Relaxed structures: amorphous Hf50Mg26Al24 oxynitride with 50% N

A learned potential made each cell by melting and quenching, and DFT then relaxed it at 0 K.

A cell of the glass, with its volume free (Al10Hf22Mg11N28O28), relaxed in r2SCAN+rVV10:
99
Lattice="10.8223 0 0 0 10.8223 0 0 0 10.8223" pbc="T T T"
N 8.711 2.709 0.187
Al 7.945 1.016 0.349
Hf 10.762 2.598 0.476
Hf 6.412 6.905 0.459
N 0.448 9.187 0.729
O 3.239 10.26 0.72
Hf 4.911 4.217 0.931
O 7.121 8.766 1.022
Mg 4.861 0.646 1.125
Hf 8.631 4.729 1.209
N 9.408 6.575 1.204
N 6.643 5.209 1.626
O 4.883 7.271 1.691
Hf 1.418 0.013 1.83
Mg 3.958 8.856 1.838
N 5.426 2.463 1.893
N 10.755 4.035 1.961
N 7.884 0.528 2.186
Mg 1.562 5.117 2.215
Hf 10.424 8.041 2.178
N 10.695 1.339 2.293
N 3.484 4.497 2.317
O 5.332 10.092 2.433
Al 7.162 9.631 2.616
O 1.269 6.936 2.762
N 3.04 0.883 3.086
Hf 7.022 2.081 3.166
O 8.286 3.833 3.168
Mg 4.133 6.392 3.24
N 8.871 8.986 3.309
Hf 4.08 2.818 3.441
O 0.697 9.691 3.475
Hf 9.708 0.113 3.632
Hf 10.146 3.013 3.604
Mg 6.791 5.156 3.67
O 3.414 8.495 3.77
Hf 4.449 10.419 4.261
N 5.643 1.237 4.549
O 6.597 9.429 4.473
Al 1.989 1.246 4.583
O 8.508 1.593 4.584
O 5.657 6.539 4.588
Hf 1.815 7.58 4.611
N 5.629 3.828 4.675
O 2.51 2.985 4.823
N 0.243 1.24 5.03
O 10.533 7.495 4.966
N 10.709 4.256 5.139
N 2.855 5.817 5.06
Al 9.049 8.512 5.093
Al 6.348 7.93 5.445
Mg 7.344 0.198 5.593
Al 1.692 4.412 5.622
N 2.939 0.211 5.797
Al 5.742 2.413 5.978
Hf 4.67 5.172 5.96
O 9.255 10.073 5.996
Hf 9.921 5.854 6.088
N 8.021 7.378 6.105
Mg 0.627 10.374 6.223
O 5.05 8.801 6.309
O 1.742 8.65 6.411
Mg 10.588 2.546 6.473
O 6.501 1.139 7.103
Mg 3.037 1.948 7.091
N 4.608 3.288 7.129
N 0.799 6 7.135
O 1.544 3.273 7.171
Hf 3.53 9.607 7.17
O 8.739 4.964 7.448
O 6.004 5.895 7.384
O 9.424 2.043 7.889
Mg 9.302 0.093 8.019
O 3.391 5.464 8.144
Hf 7.821 6.773 8.182
Hf 0.933 7.959 8.227
N 3.692 0.493 8.48
N 0.469 10.005 8.461
Hf 1.427 4.749 8.558
O 9.762 7.381 8.677
Hf 5.266 4.526 8.764
Hf 5.508 1.503 8.898
O 6.785 3.171 8.883
N 2.93 8.499 8.903
Hf 8.77 3.558 8.984
Al 3.381 6.775 9.446
O 6.862 8.118 9.364
Hf 2.376 10.444 9.743
N 10.679 4.21 9.784
O 1.563 6.478 9.798
O 7.823 5.498 9.912
O 4.483 3.058 10.045
N 8.79 10.572 10.008
N 4.816 5.929 10.262
Mg 10.352 6.313 10.274
Al 7.243 9.606 10.266
Al 10.543 10.262 10.26
N 6.254 0.4 10.403
N 1.004 0.91 10.661

A cell of the glass, with its volume free (Al11Hf22Mg12N29O29), relaxed in r2SCAN+rVV10:
103
Lattice="10.77 0 0 0 10.77 0 0 0 10.77" pbc="T T T"
N 4.042 0.109 0.093
Hf 5.855 6.909 0.227
O 7.135 0.423 0.361
N 5.7 2.969 0.458
N 10.656 0.113 0.661
N 10.455 5.481 0.799
O 8.256 3.46 0.89
N 8.999 8.355 0.866
Mg 4.028 4.212 1.115
N 1.363 8.098 1.096
Hf 5.503 9.788 1.318
N 4.366 7.95 1.436
Al 10.607 9.156 1.434
O 0.205 2.897 1.458
Al 9.667 4.141 1.641
O 2.191 5.104 1.614
Hf 6.966 1.939 1.766
N 6.918 6.203 1.847
Al 0.874 6.385 1.887
Al 10.41 1.28 2.073
Al 8.016 7.678 2.387
N 5.63 0.676 2.668
Mg 2.655 8.408 2.727
O 8.753 1.295 2.798
O 3.676 3.005 2.825
N 6.708 8.9 2.883
Mg 1.659 3.513 2.979
Mg 5.242 7.282 3.237
O 10.661 9.507 3.22
O 9.438 4.166 3.369
O 7.03 3.091 3.524
Hf 7.341 5.165 3.503
O 1.045 6.935 3.567
O 2.797 10.219 3.561
Hf 4.028 1.17 3.835
N 0.405 1.805 3.753
N 8.607 6.768 4.092
Al 4.196 4.108 4.242
Hf 6.818 10.442 4.218
N 5.437 5.451 4.293
O 3.682 7.814 4.387
Mg 10.329 7.925 4.427
Hf 0.943 0.025 4.503
Hf 9.296 2.528 4.527
O 2.484 4.557 4.461
Mg 2.305 6.508 5.018
N 5.13 10.76 5.211
N 4.838 2.694 5.277
Al 6.651 2.885 5.282
O 7.692 1.334 5.405
Hf 3.634 9.459 5.642
N 2.472 0.849 5.688
N 8.049 3.976 5.845
O 7.755 9.437 5.762
Hf 8.971 5.865 5.983
N 10.527 10.378 6.128
Mg 1.892 3.999 6.157
Mg 5.384 6.183 6.213
O 10.531 7.21 6.353
O 10.034 2.028 6.536
O 10.767 4.483 6.521
O 1.992 8.546 6.526
Hf 4.167 1.564 6.913
O 4.978 8.141 6.883
Hf 8.711 0.213 7.011
N 2.679 5.757 7.014
N 7.369 6.558 7.034
Hf 1.155 1.328 7.354
Hf 7.06 8.546 7.368
O 3.712 10.442 7.521
N 2.685 2.81 7.596
O 5.361 4.868 7.718
Mg 3.262 7.578 7.713
Hf 0.245 9.013 7.662
Hf 0.678 5.948 7.896
O 6.563 10.56 8.035
Hf 9.446 3.282 8.061
Al 7.042 5.179 8.199
N 8.889 9.14 8.264
O 9.487 5.311 8.491
Hf 3.551 4.543 8.599
O 4.979 1.733 8.821
N 0.959 10.673 8.778
N 8.878 1.093 8.893
O 7.469 3.5 8.871
O 0.244 7.545 9.046
Hf 4.732 9.943 9.134
Mg 6.912 1.526 9.214
N 0.266 2.726 9.208
N 1.859 5.473 9.521
N 3.296 8.481 9.454
Al 10.528 0.986 9.785
O 7.269 5.752 9.915
N 6.348 8.803 10.149
Mg 9.498 6.665 10.216
Hf 8.252 9.712 10.192
N 4.437 5.63 10.362
Mg 2.037 9.931 10.449
Al 4.326 1.902 10.479
O 3.005 3.097 10.526
Hf 1.126 3.986 10.633
Al 7.016 4.09 10.579
Hf 2.84 7.041 10.72

A cell of the glass, with its volume free (Al10Hf22Mg11N28O28), relaxed in r2SCAN+rVV10:
99
Lattice="10.6769 0 0 0 10.6769 0 0 0 10.6769" pbc="T T T"
N 8.809 7.088 0.044
Hf 4.909 0.759 0.131
Mg 5.326 5.783 0.085
Hf 0.471 6.803 0.126
Hf 9.247 9.228 0.207
O 2.973 10.349 0.2
N 0.11 0.038 0.45
Mg 3.758 8.536 0.543
O 9.025 3.037 0.752
O 6.716 4.547 0.774
N 10.537 5.103 1.035
O 2.222 7.195 1.027
N 3.671 1.994 1.144
Hf 1.758 1.224 1.159
Hf 8.432 5.512 1.202
O 5.539 9.791 1.263
N 6.516 1.727 1.411
N 3.971 4.596 1.405
O 4.83 7.156 1.455
O 10.433 8.396 1.74
O 8.272 9.875 1.909
Al 6.736 0.068 2.18
Hf 5.087 3.171 2.356
Al 0.401 4.104 2.458
Hf 3.288 6.171 2.481
Mg 8.111 2.609 2.582
Mg 6.243 7.82 2.58
Hf 10.337 10.476 2.726
N 0.975 2.377 2.761
N 7.92 6.566 2.829
N 1.85 10.532 2.944
O 9.5 3.966 3.349
O 1.6 5.079 3.298
Mg 9.622 7.615 3.302
N 9.141 1.195 3.669
Al 2.23 1.418 3.832
O 6.404 0.222 3.89
O 3.811 2.333 3.909
N 6.547 3.717 3.862
O 2.386 7.488 3.973
Al 1.758 9.119 4.105
O 4.074 5.218 4.277
O 5.397 8.061 4.28
Hf 8.139 5.236 4.414
N 10.533 9.254 4.548
Mg 2.602 3.913 4.605
Hf 10.2 2.536 4.82
Mg 5.243 1.394 4.979
Mg 1.188 6.208 4.966
N 9.811 6.386 4.972
Al 5.55 4.739 5.13
Hf 7.996 0.228 5.2
N 1.384 1.768 5.399
Mg 3.803 7.665 5.38
N 6.749 6.093 5.707
Al 6.413 7.953 5.707
O 2.578 9.476 5.652
O 1.182 4.439 5.966
O 8.981 3.839 6.064
Mg 0.644 10.58 6.074
Hf 9.632 7.884 6.24
N 7.848 9.085 6.15
O 9.601 1.08 6.29
N 6.717 1.13 6.539
O 3.862 1.242 6.532
O 0.793 7.168 6.85
N 5.457 4.02 6.885
N 3.481 6.378 7.028
N 5.225 8.715 7
Hf 10.33 5.096 7.243
Hf 1.728 2.18 7.352
Hf 3.588 10.013 7.383
Mg 8.685 2.294 7.578
Al 3.993 4.812 7.745
Hf 7.127 5.234 7.662
N 8.813 6.578 7.657
Hf 5.253 2.098 7.809
Hf 6.748 10.128 7.918
N 1.594 0.232 7.961
O 0.032 3.033 8.032
Al 2.012 6.846 8.104
O 3.197 3.254 8.156
Al 4.613 7.389 8.201
N 4.983 0.144 8.773
N 8.449 4.035 8.902
N 6.22 6.619 8.921
N 2.982 8.346 8.921
O 7.58 1.247 9.01
N 0.783 5.578 9.076
Al 7.956 7.34 9.131
O 7.929 9.136 9.251
O 3.918 5.344 9.453
O 0.039 8.436 9.531
Hf 1.458 9.802 9.626
N 5.254 2.747 9.784
Hf 10.394 3.789 10.008
Hf 7.3 2.814 10.3
O 1.445 2.749 10.406
Hf 3.391 3.569 10.392

A cell of the glass, with its volume free (Al11Hf22Mg12N29O29), relaxed in r2SCAN+rVV10:
103
Lattice="10.8216 0 0 0 10.8216 0 0 0 10.8216" pbc="T T T"
Mg 1.16 7.698 0.134
Hf 3.902 6.411 0.187
N 7.752 5.401 0.3
Al 1.633 0.104 0.428
N 7.054 2.14 0.367
Hf 6.546 8.876 0.496
Hf 9.219 1.835 0.608
O 0.584 9.49 0.641
N 8.54 8.301 0.71
Hf 1.111 3.439 0.828
Al 9.659 9.769 0.908
N 4.963 4.767 1.046
N 0.508 1.461 1.121
Hf 5.377 0.9 1.154
Hf 9.395 6.398 1.325
O 3.272 0.358 1.353
N 5.223 7.535 1.414
N 2.415 6.835 1.541
N 0.022 4.859 1.917
Hf 6.453 5.829 2.016
N 6.368 10.323 2.171
O 9.416 10.409 2.54
O 4.831 2.2 2.654
O 9.005 2.262 2.737
N 2.162 3.172 2.701
Mg 3.987 4.173 2.735
O 10.361 7.493 2.774
N 8.371 5.369 2.962
Hf 3.673 7.615 3.043
Hf 2.929 1.277 3.155
Hf 1.125 6.312 3.173
Mg 10.616 0.966 3.329
Mg 8.009 0.602 3.54
Hf 9.705 4.038 3.504
O 7.017 7.481 3.494
Al 6.341 9.124 3.575
Mg 6.299 2.888 3.73
O 1.414 0.038 3.751
Mg 9.272 8.806 3.756
N 5.892 4.818 3.917
N 3.347 5.892 3.914
O 1.969 8.179 3.96
Al 1.661 3.655 4.447
O 4.786 8.886 4.368
O 7.601 9.72 4.623
N 0.487 5.014 4.672
Hf 7.51 5.976 4.768
Al 1.261 9.487 4.829
N 3.725 0.811 5.013
O 6.874 1.658 5.037
O 0.613 2.329 5.057
O 9.353 0.808 5.19
O 3.234 3.501 5.161
O 10.47 9.053 5.271
Hf 4.455 5.176 5.521
N 8.927 3.905 5.649
O 9.116 6.662 5.722
Al 4.175 2.217 6.027
Hf 4.187 9.884 6.033
Al 9.903 2.205 6.1
Al 10.368 5.353 6.231
Hf 7.564 0.104 6.308
O 6.127 6.325 6.321
Mg 1.704 1.112 6.372
O 2.057 9.945 6.38
N 5.253 3.535 6.652
Hf 7.275 3.252 6.848
Hf 9.979 8.13 6.976
O 0.524 6.706 7.066
O 3.176 5.495 7.176
N 5.688 10.731 7.297
O 3.102 1.987 7.476
O 8.528 9.599 7.524
O 0.126 1.708 7.598
N 4.085 8.523 7.645
N 8.144 1.611 7.677
O 10.584 4.48 7.882
Al 3.661 6.86 8.212
Hf 6.649 6.416 8.287
Hf 3.779 3.791 8.433
O 8.741 6.856 8.367
Mg 9.89 0.141 8.483
N 7.411 4.435 8.541
Mg 2.011 9.139 8.46
O 10.818 9.136 8.527
Al 5.424 9.374 8.596
Mg 1.173 5.833 8.731
Al 0.427 3.057 8.785
Mg 3.843 0.899 9.05
N 4.894 5.603 9.166
N 6.564 8.179 9.344
Hf 6.916 1.082 9.363
N 5.117 2.499 9.379
Mg 8.65 8.593 9.4
Hf 9.145 5.019 9.476
N 2.486 7.209 9.535
N 1.975 3.769 9.62
O 2.249 10.791 9.596
N 10.047 3.233 10.213
N 5.494 10.532 10.167
N 8.854 0.096 10.319
Hf 6.208 3.994 10.37
O 10.54 6.324 10.379

A cell of the glass, with its volume free (Al10Hf22Mg11N28O28), relaxed in r2SCAN+rVV10:
99
Lattice="10.862 0 0 0 10.862 0 0 0 10.862" pbc="T T T"
Mg 5.13 7.036 0.055
N 10.734 0.091 0.313
Hf 0.661 2.041 0.386
Al 9.256 4.395 0.662
Mg 1.202 5.584 0.731
N 3.516 5.959 0.725
Al 2.599 9.453 0.658
O 2.551 0.514 0.779
Mg 7.783 1.925 1.213
Hf 8.491 7.082 1.165
O 7.653 3.922 1.254
Al 5.927 9.026 1.328
N 1.366 8.202 1.487
Hf 10.577 9.352 1.548
N 4.064 8.942 1.621
N 6.496 7.21 1.723
N 10.005 5.6 1.757
Hf 4.226 1.944 1.913
O 6.102 1.862 2.325
Hf 3.028 7.129 2.266
N 0.81 2.177 2.38
Al 1.81 0.643 2.552
N 9.376 8.124 2.75
O 1.685 5.591 2.799
N 6.47 9.943 2.882
O 8.521 1.958 3.14
N 3.511 0.56 3.222
O 3.624 3.387 3.205
Hf 0.039 6.683 3.316
N 0.501 10.457 3.267
Mg 1.614 3.679 3.444
Mg 7.585 3.86 3.353
Al 5.856 6.605 3.408
O 5.899 4.871 3.619
Hf 4.443 9.697 3.67
Hf 6.83 0.867 4.034
N 4.24 7.427 3.98
Hf 10.183 1.122 4.126
Hf 8.02 8.808 4.087
Al 4.778 3.856 4.51
O 6.957 7.206 4.627
N 1.177 7.91 4.711
O 10.644 5.568 4.923
Al 1.184 9.753 4.855
N 8.472 10.816 4.91
O 0.196 2.689 5.083
N 5.859 2.45 5.231
O 8.226 4.217 5.26
O 5.564 10.519 5.273
O 2.984 9.686 5.354
Hf 3.097 7.674 5.691
N 9.127 8.232 5.723
O 3.891 4.794 5.833
N 0.194 0.022 5.973
Mg 7.918 6.281 6.046
N 2.91 2.108 6.347
Hf 10.048 4.188 6.308
Hf 4.616 1.031 6.407
Hf 10.834 7.244 6.38
Hf 9.185 9.988 6.735
Hf 7.115 3.253 6.838
Hf 1.046 1.682 6.899
Al 2.729 3.876 6.867
O 6.533 5.166 7.009
O 1.9 6.706 7.017
O 9.007 2.613 7.228
N 0.913 3.738 7.439
N 9.536 5.883 7.412
N 4.409 7.698 7.483
Hf 4.796 5.745 7.734
O 5.89 1.796 7.776
O 7.371 9.589 7.826
N 10.758 8.536 8.058
O 4.278 10.788 8.167
Hf 5.498 9.22 8.378
N 3.244 4.606 8.471
O 9.449 0.174 8.6
Mg 1.954 7.625 8.782
O 1.35 1.037 8.872
Al 1.362 4.601 8.991
O 7.23 3.286 9.082
Mg 8.831 1.997 9.15
Hf 9.864 6.933 9.214
Hf 0.268 10.195 9.329
Mg 3.211 0.74 9.633
Al 6.096 1.961 9.555
O 5.442 5.565 9.665
N 0.757 6.18 9.683
O 2.261 9.361 9.785
Mg 7.954 9.942 9.825
O 7.383 0.988 10.344
Mg 6.962 4.66 10.346
N 5.982 8.964 10.313
Hf 3.72 4.257 10.411
O 8.59 5.682 10.378
N 4.606 2.327 10.604
N 1.742 3.711 10.633
N 9.3 8.469 10.727
O 9.723 2.867 10.764

A cell of the glass, with its volume free (Al11Hf22Mg12N29O29), relaxed in r2SCAN+rVV10:
103
Lattice="10.7416 0 0 0 10.7416 0 0 0 10.7416" pbc="T T T"
N 10.434 8.569 0.041
Al 5.433 3.825 0.075
Al 6.58 6.523 0.26
O 2.998 7.058 0.268
N 0.33 5.919 0.354
N 5.593 8.058 0.568
O 3.758 4.187 0.671
Hf 9.095 9.92 0.801
Hf 1.043 1.387 0.862
Hf 10.207 4.114 0.881
Mg 1.437 8.048 1.05
N 6.432 3.111 1.539
Al 3.517 0.038 1.602
Hf 9.581 7.001 1.615
N 5.343 0.067 1.793
O 8.15 0.947 1.773
O 5.855 5.715 1.837
O 10.618 0.003 1.899
Mg 4.071 7.663 1.968
O 2.79 9.191 2.121
Mg 6.332 9.036 2.201
N 8.374 8.622 2.281
N 0.02 2.686 2.401
N 9.179 5.108 2.437
O 2.248 0.965 2.535
Hf 4.061 4.639 2.647
O 0.679 7.381 2.822
Hf 7.215 4.572 2.86
Hf 6.326 1.461 2.961
O 2.031 4.571 3.199
Hf 9.511 1.002 3.389
O 3.878 2.757 3.362
O 3.648 6.536 3.484
Mg 1.485 9.978 3.544
Hf 1.818 2.548 3.761
N 8.019 2.65 3.844
O 6.099 8.266 3.985
Hf 9.838 3.963 4.108
Al 7.844 8.665 4.136
O 5.527 4.376 4.195
O 7.639 10.581 4.183
Hf 1.635 6.381 4.292
O 10.391 10.131 4.366
N 10.649 2.076 4.935
O 2.489 0.286 5.035
N 5.599 1.492 4.993
N 8.248 4.947 5.007
Mg 4.853 7.137 5.059
Al 4.38 2.967 5.168
N 0.248 5.26 5.36
Mg 4.345 10.475 5.524
Hf 7.018 3.48 5.619
N 8.651 7.789 5.594
N 2.568 3.085 5.692
O 1.15 8.05 5.652
Al 7.118 0.504 5.811
Al 9.394 6.011 5.977
O 2.899 6.011 6.085
Hf 10.186 9.148 6.092
O 3.943 8.627 6.16
Hf 1.943 1.344 6.644
O 5.921 6.414 6.569
O 8.639 10.524 6.569
Hf 9.712 1.643 6.692
N 5.249 3.544 6.799
N 7.671 2.087 6.962
Hf 1.623 4.517 7.047
O 5.95 10.522 6.971
Al 7.492 7.083 7.088
O 0.328 0.115 7.158
Hf 2.375 7.68 7.29
N 0.402 2.805 7.65
Mg 5.268 8.742 7.605
Hf 5.544 1.767 7.789
N 8.831 5.959 7.751
N 3.491 1.121 7.922
Hf 4.847 5.221 7.97
O 9.865 8.665 8.115
O 6.964 8.219 8.264
Mg 8.055 9.748 8.311
N 1.159 6.263 8.397
O 4.054 7.139 8.457
N 3.076 4.304 8.567
O 2.057 9.263 8.568
Mg 0.291 9.877 9.106
Al 3.157 10.531 9.144
Mg 7.984 4.856 9.258
Hf 10.033 6.941 9.3
O 4.546 9.501 9.335
Al 10.604 2.566 9.362
N 5.66 2.296 9.738
Mg 3.173 2.511 9.673
N 5.963 5.239 9.721
O 10.604 0.846 9.985
Al 4.295 7.849 10.047
N 8.996 3.211 10.12
Hf 2.068 5.302 10.145
N 7.762 10.665 10.08
N 1.161 3.249 10.539
Mg 5.892 10.049 10.592
N 2.788 0.622 10.725
Hf 7.509 1.875 10.728
N 8.408 6.398 10.705
